Relaxed structures from a DFT study of F on O's site in HfZrO4 (P-1)

They can include metastable forms and reference structures, such as a clean host or a free molecule. Learned potentials proposed many of the starting structures, and made any amorphous part.

A periodic cell (FHf12O47Zr12, net moment 1 μB), relaxed in DD-RSH-CAM:
72
Lattice="-6.0065 5.1987 -5.2178 -6.0416 -5.2094 -5.2139 -3.3502 0.0228 10.493" pbc="T T T"
O -8.55 -0.873 -7.051
Zr -10.286 0.17 -6.659
Hf -7.382 -2.393 -6.32
Hf -7.352 2.805 -6.316
O -9.076 1.694 -6.03
O -10.939 -1.273 -5.317
O -6.279 -3.927 -5.089
O -11.378 1.255 -5.072
O -6.25 1.263 -5.1
O -8.128 -1.696 -4.437
O -8.108 3.487 -4.435
Hf -9.822 -2.821 -4.096
Hf -9.821 2.393 -4.122
Zr -12.08 -0.22 -3.654
Zr -6.946 -0.196 -3.683
O -8.634 0.908 -3.375
O -10.504 -1.338 -2.71
O -5.376 -1.319 -2.721
O -5.314 3.885 -2.727
O -5.726 -3.85 -2.491
O -10.947 1.348 -2.462
O -5.802 1.356 -2.47
O -12.816 -0.894 -1.796
O -7.676 -0.897 -1.81
O -2.54 -0.895 -1.82
O -7.638 4.303 -1.82
Zr -14.506 0.232 -1.466
Zr -9.376 0.225 -1.485
Zr -4.232 0.226 -1.509
Hf -6.484 -2.38 -1.063
Hf -6.47 2.805 -1.065
O -8.154 1.705 -0.752
O -3.046 1.723 -0.777
O -8.164 -3.515 -0.742
O -10.003 -1.292 -0.115
O -4.913 -1.274 -0.113
O -10.467 1.272 0.133
O -5.344 1.276 0.155
O -12.402 -1.691 0.782
O -7.223 -1.705 0.806
O -7.218 3.501 0.803
Hf -8.956 -2.808 1.136
Hf -8.929 2.391 1.121
Zr -0.903 -0.228 1.52
Zr -11.027 -0.302 1.582
Zr -6.033 -0.222 1.559
F -12.864 0.904 1.837
O -7.754 -4.29 1.885
O -7.726 0.901 1.864
O -2.574 0.914 1.852
O -4.449 -1.343 2.504
O -9.587 3.875 2.527
O -9.438 -1.361 2.629
O -10.077 -3.871 2.789
O -4.886 1.348 2.764
O -10.033 1.376 2.775
O -6.737 -0.873 3.454
Zr -8.474 0.238 3.737
Zr -3.338 0.228 3.734
Hf -5.581 -2.394 4.178
Hf -5.58 2.827 4.173
O -7.299 -3.491 4.523
O -7.269 1.717 4.479
O -4.031 -1.265 5.131
O -9.154 3.955 5.144
O -9.15 -1.263 5.19
O -4.46 1.276 5.381
O -6.339 -1.737 6.085
Hf -8.12 -2.702 6.321
Hf -8.008 2.414 6.34
Zr -5.145 -0.204 6.787
O -6.846 0.906 7.098
